Relaxed surfaces of Zr6ON (R-3)

Miller indices refer to the conventional cell with roughly a = 5.7 Å, c = 15.7 Å. A slab's termination, or an adsorbate's site, needn't be the most stable one. Unless it was free, the lattice is the bulk crystal's, which may come from another functional.

A (0001) slab (3 N, 3 O and 18 Zr atoms), relaxed in r2SCAN with the first 8 atoms held:
24
Lattice="5.6577 0 0 -2.8288 4.8997 0 0 0 29.3786" pbc="T T F"
O 0 3.266 12.732
Zr -0.873 1.617 14.048
Zr 1.865 3.335 14.048
Zr -0.992 4.847 14.048
N 0 0 15.347
Zr 3.82 0.052 16.647
Zr 0.964 1.565 16.647
Zr 3.702 3.282 16.647
O 0 0 7.855
Zr 1.829 0.08 8.843
Zr 4.674 1.544 8.843
Zr 1.984 3.275 8.843
N 2.829 1.633 10.143
Zr 3.711 0.013 11.4
Zr 0.984 1.679 11.4
Zr 3.791 3.208 11.4
O 2.829 1.633 17.983
Zr -0.972 1.694 19.312
Zr 1.847 3.211 19.312
Zr -0.876 4.894 19.312
N 0 3.266 20.557
Zr 0.894 1.694 21.844
Zr -1.809 3.279 21.844
Zr 0.915 4.827 21.844

A (0001) slab (6 N, 6 O and 36 Zr atoms), relaxed in r2SCAN:
48
Lattice="5.6577 0 0 0 9.7994 0 0 0 30.695" pbc="T T F"
O 5.656 9.798 7.823
Zr 4.618 1.541 8.721
Zr 1.811 0.107 8.825
Zr 4.77 4.968 8.848
Zr 4.835 8.139 8.799
Zr 1.865 3.236 8.943
Zr 1.866 6.55 8.95
N 2.842 1.63 10.126
N 5.653 6.535 10.153
Zr 3.707 0.007 11.377
Zr 0.984 1.669 11.417
Zr 3.82 3.195 11.366
Zr 0.881 4.912 11.408
Zr 3.816 6.588 11.389
Zr 0.96 8.116 11.411
O 0.007 3.273 12.724
O 2.827 8.155 12.726
Zr 4.78 1.615 14.048
Zr 1.861 3.335 14.068
Zr 4.663 4.842 14.055
Zr 1.958 6.524 14.068
Zr 4.695 8.238 14.05
Zr 1.844 9.747 14.054
N 0 0 15.347
N 2.829 4.9 15.347
Zr 3.814 0.052 16.641
Zr 0.962 1.561 16.645
Zr 3.7 3.275 16.627
Zr 0.994 4.957 16.64
Zr 3.797 6.464 16.627
Zr 0.878 8.184 16.647
O 2.831 1.645 17.969
O 5.651 6.526 17.971
Zr 4.697 1.683 19.284
Zr 1.842 3.212 19.306
Zr 4.776 4.887 19.287
Zr 1.838 6.604 19.329
Zr 4.674 8.13 19.278
Zr 1.951 9.792 19.318
N 0.005 3.265 20.542
N 2.816 8.169 20.569
Zr 3.792 3.25 21.745
Zr 0.888 4.832 21.847
Zr 3.793 6.563 21.752
Zr 0.823 1.66 21.896
Zr 3.846 9.693 21.87
Zr 1.04 8.258 21.974
O 0.002 0.001 22.872

A (2-1-13) slab (10 N, 10 O and 60 Zr atoms), relaxed in r2SCAN:
80
Lattice="9.7994 0 0 -3.2665 11.895 0 0 0 27.4418" pbc="T T F"
O 6.489 11.82 7.844
Zr 6.337 9.872 8.477
N 6.479 2.339 8.599
Zr 8.031 3.924 8.636
N 4.85 8.249 8.594
Zr 4.861 3.854 8.668
Zr 1.549 3.971 8.692
Zr 3.246 9.78 8.686
Zr -0.021 9.877 8.726
Zr 8.096 0.767 8.86
Zr 1.535 0.69 8.989
Zr 5.027 0.71 8.995
Zr 3.379 6.643 9.026
Zr 0.01 6.659 9.014
Zr 6.403 6.641 9.052
O 3.249 4.616 10.007
O 1.657 10.587 10.012
Zr 0.001 2.508 11.026
Zr 3.175 2.565 11.007
Zr 6.562 2.579 10.998
Zr -1.588 8.491 11.039
Zr 1.575 8.506 11.011
Zr 4.94 8.505 11
N 1.636 0.955 11.221
N -0.01 6.905 11.218
Zr 1.615 5.357 11.393
Zr 0.005 11.311 11.394
Zr 4.83 5.266 11.501
Zr 8.249 5.283 11.453
Zr 6.626 11.23 11.476
Zr 3.241 11.264 11.486
O 8.17 3.248 12.491
O 6.544 9.2 12.462
Zr 1.683 1.224 13.459
Zr 8.094 1.208 13.486
Zr 0.045 7.164 13.455
Zr 6.469 7.153 13.459
Zr 4.916 1.174 13.575
Zr 3.285 7.115 13.57
N 4.9 5.557 13.721
N 3.266 11.505 13.721
Zr 6.514 4 13.872
Zr 4.883 9.941 13.867
Zr -0.045 3.951 13.987
Zr 3.33 3.962 13.983
Zr -1.683 9.891 13.983
Zr 1.706 9.907 13.956
O 3.256 1.915 14.98
O 1.629 7.867 14.951
Zr 4.97 5.849 15.941
Zr 1.551 5.832 15.989
Zr 8.184 5.758 16.048
Zr 3.292 11.746 15.955
Zr 6.528 11.699 16.048
Zr -0.093 11.78 15.966
N 0.01 4.21 16.224
N -1.636 10.16 16.221
Zr 1.588 2.624 16.402
Zr 4.859 2.61 16.442
Zr 8.224 2.609 16.43
Zr 3.237 8.536 16.444
Zr 6.624 8.549 16.435
Zr -0.001 8.606 16.415
O 8.142 0.528 17.43
O 6.55 6.499 17.434
Zr -0.01 4.456 18.427
Zr 3.396 4.474 18.39
Zr 6.42 4.472 18.415
Zr 4.772 10.405 18.447
Zr -1.535 10.425 18.453
Zr 1.703 10.348 18.582
Zr 0.021 1.238 18.716
Zr -1.549 7.144 18.749
Zr 6.553 1.335 18.756
N 4.949 2.866 18.848
Zr 1.768 7.191 18.805
Zr 4.939 7.261 18.774
N 3.321 8.776 18.843
Zr 3.462 1.243 18.965
O 0.044 11.19 19.597

A (11-23) slab (10 N, 10 O and 60 Zr atoms), relaxed in r2SCAN:
80
Lattice="9.7994 0 0 -3.2665 11.895 0 0 0 27.4418" pbc="T T F"
Zr 4.904 1.008 8.64
O 0.067 2.618 8.573
Zr 6.594 7.146 8.601
O -1.616 8.704 8.569
Zr 1.714 1.114 8.681
Zr 8.23 1.057 8.658
Zr 3.193 7.031 8.67
Zr 0.018 7.071 8.687
Zr 4.699 4.219 8.977
Zr 1.549 4.321 9.036
Zr 8.334 4.267 8.956
N 6.502 5.172 9.04
Zr -0.09 10.274 9.022
Zr 3.285 10.27 8.999
Zr 6.612 10.346 9.084
N 3.286 0.371 10.013
N 1.604 6.335 10.003
Zr -0.062 2.387 11.009
Zr 3.303 2.38 11.029
Zr -1.707 8.391 11.008
Zr 1.666 8.378 10.998
Zr 4.908 8.413 11.045
Zr 6.552 2.391 11.077
O 4.908 4.022 11.186
O 3.276 9.99 11.229
Zr 3.228 5.61 11.384
Zr 6.44 5.702 11.373
Zr 1.623 11.55 11.385
Zr 0.074 5.633 11.465
Zr -1.541 11.6 11.477
Zr 4.818 11.626 11.505
N 8.175 1.744 12.498
N 6.508 7.656 12.458
Zr 8.208 3.766 13.441
Zr 6.576 9.693 13.446
Zr 4.849 3.794 13.483
Zr 3.211 9.697 13.495
Zr 1.666 3.812 13.608
Zr 0.01 9.743 13.58
O 0 5.382 13.721
O -1.633 11.329 13.721
Zr -1.666 6.952 13.834
Zr -0.01 1.021 13.862
Zr 6.589 1.067 13.947
Zr 3.224 1.071 13.996
Zr 1.591 6.998 14.001
Zr 4.95 6.97 13.959
N 1.624 9.02 14.944
N 3.291 3.108 14.984
Zr 1.715 11.033 15.937
Zr -0.074 5.131 15.976
Zr -1.725 11.059 15.965
Zr 3.36 5.062 16.069
Zr 6.571 5.154 16.058
Zr 4.91 11.109 16.057
O 6.523 0.774 16.212
O 4.892 6.742 16.256
Zr 1.707 2.373 16.434
Zr 4.891 2.351 16.397
Zr 8.133 2.386 16.443
Zr 0.062 8.377 16.433
Zr 3.247 8.373 16.365
Zr 6.496 8.384 16.413
N 8.196 4.429 17.439
N 6.514 10.393 17.429
Zr 3.188 0.418 18.358
Zr 0.09 0.49 18.42
Zr 6.514 0.494 18.443
N 3.297 5.592 18.402
Zr -1.549 6.443 18.405
Zr 1.466 6.497 18.486
Zr 5.1 6.545 18.465
Zr 3.206 3.618 18.841
Zr -0.018 3.693 18.755
Zr 6.607 3.733 18.771
Zr -1.714 9.65 18.761
Zr 1.569 9.707 18.784
Zr 4.896 9.756 18.802
O 1.616 2.06 18.873
O -0.067 8.146 18.869

A (01-12) slab (6 N, 6 O and 36 Zr atoms), relaxed in r2SCAN:
48
Lattice="6.1677 0 0 0 11.3154 0 0 0 27.5044" pbc="T T F"
Zr 0.268 1.123 7.799
Zr 3.379 1.718 7.802
Zr 5.493 9.657 8.97
Zr 2.385 10.419 8.997
Zr 5.481 3.795 9.063
Zr 2.363 4.584 9.06
O 3.599 8.557 9.39
N 0.489 5.631 9.47
N 0.487 0.043 9.669
O 3.574 2.834 9.715
Zr 4.705 6.66 10.001
Zr 1.585 7.479 10.07
Zr 4.707 0.962 10.404
Zr 1.615 1.868 10.363
Zr 3.798 9.327 11.608
Zr 0.682 4.78 11.685
Zr 0.77 10.425 11.671
Zr 3.827 3.739 11.795
Zr 2.916 6.622 12.976
Zr 5.982 7.494 13.039
Zr 2.941 1.015 13.212
Zr 5.987 1.896 13.187
N 4.057 8.454 13.652
O 0.978 0 13.752
O 0.978 5.658 13.752
N 4.066 2.861 13.852
Zr 2.136 9.419 14.318
Zr 5.182 10.3 14.292
Zr 2.141 3.821 14.466
Zr 5.207 4.694 14.529
Zr 4.296 7.576 15.709
Zr 1.186 0.89 15.833
Zr 1.274 6.536 15.82
Zr 4.325 1.989 15.897
Zr 0.34 9.447 17.142
Zr 3.416 10.354 17.101
Zr 0.371 3.836 17.434
Zr 3.419 4.655 17.503
O 4.549 8.482 17.789
N 1.468 11.273 17.835
N 1.467 5.685 18.034
O 4.524 2.759 18.115
Zr 5.76 6.731 18.444
Zr 2.642 7.52 18.442
Zr 5.738 0.896 18.507
Zr 2.63 1.658 18.535
Zr 4.744 9.597 19.702
Zr 1.687 10.192 19.705

A (10-11) slab (6 N, 6 O and 36 Zr atoms), relaxed in r2SCAN:
48
Lattice="6.1677 0 0 -0.9778 10.055 0 0 0 29.0313" pbc="T T F"
O 0.251 0.39 7.731
Zr 5.853 2.308 8.046
Zr 2.095 7.153 8.067
Zr 1.099 10.034 8.672
Zr 4.799 5.321 8.774
Zr 4.121 9.415 9.111
Zr 1.532 4.543 9.519
N 5.626 3.502 9.766
N 2.112 8.426 9.791
Zr 3.72 2.341 10.254
Zr 0.163 7.403 10.372
Zr 0.616 1.87 10.999
Zr 3.253 6.885 10.955
Zr 5.419 4.65 11.702
Zr 1.935 9.678 11.651
O 2.596 1.839 12.162
O 5.188 6.886 12.22
Zr 2.324 4.057 12.632
Zr 4.943 9.12 12.643
Zr 4.564 1.832 13.349
Zr 0.993 6.857 13.372
Zr 1.449 1.32 14.064
Zr 4.038 6.35 14.074
N 5.679 0.252 14.516
N 2.106 5.28 14.516
Zr 0.174 4.209 14.957
Zr 2.763 9.24 14.967
Zr 3.219 3.703 15.659
Zr -0.352 8.728 15.682
Zr 5.437 1.44 16.388
Zr 1.888 6.502 16.4
O 5.192 3.674 16.811
O 1.616 8.721 16.869
Zr 4.961 5.909 17.329
Zr 2.277 0.881 17.38
Zr 3.597 8.69 18.032
Zr 0.959 3.675 18.076
Zr 4.049 3.157 18.659
Zr 0.492 8.219 18.778
N 2.1 2.134 19.24
N 4.754 7.058 19.265
Zr 2.68 6.016 19.512
Zr 0.091 1.144 19.921
Zr 5.581 5.239 20.257
Zr 3.113 0.526 20.359
Zr 2.117 3.407 20.964
Zr 4.527 8.251 20.986
O 4.939 0.115 21.3

A (2-1-16) slab (6 N, 6 O and 36 Zr atoms), relaxed in r2SCAN:
48
Lattice="8.3696 0 0 -3.8245 9.0223 0 0 0 25.325" pbc="T T F"
Zr 2.447 2.982 7.633
N 0.266 3.645 7.748
Zr -0.079 8.832 7.737
Zr 1.004 5.701 7.766
O 4.449 3.68 7.974
Zr 6.504 4.336 8.071
Zr -0.378 1.636 8.275
Zr -2.828 7.494 8.358
Zr 4.999 2.078 9.407
Zr 3.74 5.102 9.499
Zr 2.436 8.191 9.5
O -3.814 9.007 9.713
N 4.203 0.021 9.835
Zr 2.115 0.85 10.074
Zr 0.773 3.897 10.092
Zr -0.399 6.966 10.149
Zr 4.952 7.417 11.345
Zr 7.601 1.378 11.422
Zr 6.245 4.51 11.376
O -0.028 5.296 11.677
N 4.174 5.331 11.702
Zr 4.603 0.243 11.995
Zr 2.103 6.131 12.007
Zr 3.42 3.249 12.076
Zr 0.404 3.694 13.249
Zr 1.722 0.812 13.318
Zr -0.778 6.7 13.33
N -0.349 1.612 13.623
O 3.852 1.647 13.648
Zr 5.949 2.433 13.949
Zr 4.594 5.565 13.903
Zr 3.417 8.548 13.98
Zr 3.051 3.046 15.233
Zr 0.399 8.999 15.176
Zr 1.709 6.093 15.251
N -0.378 6.922 15.49
O 3.814 6.958 15.612
Zr 0.084 1.841 15.826
Zr -2.436 7.774 15.825
Zr -1.174 4.865 15.918
Zr 4.203 5.307 17.05
Zr 2.828 8.471 16.967
Zr 5.69 2.607 17.254
O -0.624 3.263 17.351
Zr 2.82 1.242 17.559
N 3.559 3.298 17.577
Zr 0.079 7.134 17.588
Zr 1.377 3.961 17.692

A (20-25) slab (12 N, 12 O and 72 Zr atoms), relaxed in r2SCAN:
96
Lattice="11.3154 0 0 -2.8288 13.2728 0 0 0 26.5877" pbc="T T F"
O 10.865 0.155 7.668
Zr 3.797 5.023 7.984
Zr 10.425 2.148 8.101
Zr 9.37 5.104 8.077
Zr 4.544 2.089 8.153
N 5.614 3.961 8.443
Zr 6.531 12.292 8.447
N -0.031 4.07 8.466
Zr 1.094 12.169 8.498
Zr 7.467 9.144 8.801
Zr 1.892 9.146 8.882
Zr 0.768 6.025 9.06
Zr 6.411 5.975 9.052
Zr -1.826 13.168 9.249
Zr 1.818 3.088 9.334
Zr 7.482 3.056 9.261
O 5.702 8.125 9.433
O 0.07 8.15 9.45
Zr 6.527 0.013 9.736
Zr -0.785 10.193 9.891
Zr 4.832 10.143 9.956
Zr 3.806 7.187 10.235
Zr 9.465 7.257 10.217
N 0.002 12.21 10.358
N 5.596 12.196 10.381
Zr 4.663 3.924 10.607
Zr 10.331 4.009 10.632
Zr 3.637 0.936 10.882
Zr 9.325 0.95 10.931
Zr 7.509 11.208 11.166
Zr 1.804 11.185 11.3
O 2.771 2.986 11.407
O 8.451 2.997 11.376
Zr 1.013 8.057 11.548
Zr 6.674 8.071 11.517
Zr 2.007 5.087 11.831
Zr 7.657 5.1 11.79
Zr 0.903 1.995 12.213
Zr 6.619 2.03 12.257
N 2.875 7.084 12.314
N 8.521 7.102 12.297
Zr -1.01 12.184 12.333
Zr 4.668 12.154 12.424
Zr -1.934 9.131 12.782
Zr 3.728 9.117 12.776
Zr -0.961 6.118 13.12
Zr 4.702 6.069 13.114
O 2.845 11.141 13.332
O 8.471 11.175 13.256
Zr 3.79 2.925 13.468
Zr 9.442 2.975 13.474
Zr 1.934 13.185 13.806
Zr 7.587 13.199 13.812
Zr 6.648 10.163 14.164
N 5.623 1.941 14.29
N -0.046 1.959 14.274
Zr 7.525 7.013 14.33
Zr 1.01 10.132 14.255
Zr 1.926 7.049 14.374
Zr 6.487 3.943 14.798
Zr 0.821 3.957 14.756
Zr 1.815 0.986 15.04
Zr 7.47 0.972 15.07
O 5.693 6.047 15.212
O 0.058 6.058 15.181
Zr -1.804 11.131 15.288
Zr 3.806 11.109 15.422
Zr -0.808 8.107 15.705
Zr 4.819 8.094 15.657
Zr 3.814 5.035 15.956
Zr 9.481 5.12 15.981
N -0.002 10.106 16.23
N 5.72 10.121 16.207
Zr 4.68 1.787 16.371
Zr 10.338 1.857 16.353
Zr 6.483 12.173 16.632
Zr 0.785 12.124 16.696
Zr 7.617 9.031 16.852
O 2.759 0.894 17.138
O 8.442 0.919 17.155
Zr 1.011 5.955 17.253
Zr 6.662 5.988 17.327
Zr 1.826 9.149 17.339
Zr 2.06 3.019 17.527
Zr 7.733 3.069 17.535
Zr -1.892 13.171 17.706
Zr 3.848 13.172 17.787
N 2.86 4.974 18.122
N 8.53 5.083 18.144
Zr 4.784 10.025 18.141
Zr -1.094 10.147 18.09
Zr 9.6 6.955 18.435
Zr 4.775 3.939 18.511
Zr 3.719 6.896 18.487
Zr 10.348 4.021 18.603
O 3.279 8.889 18.92
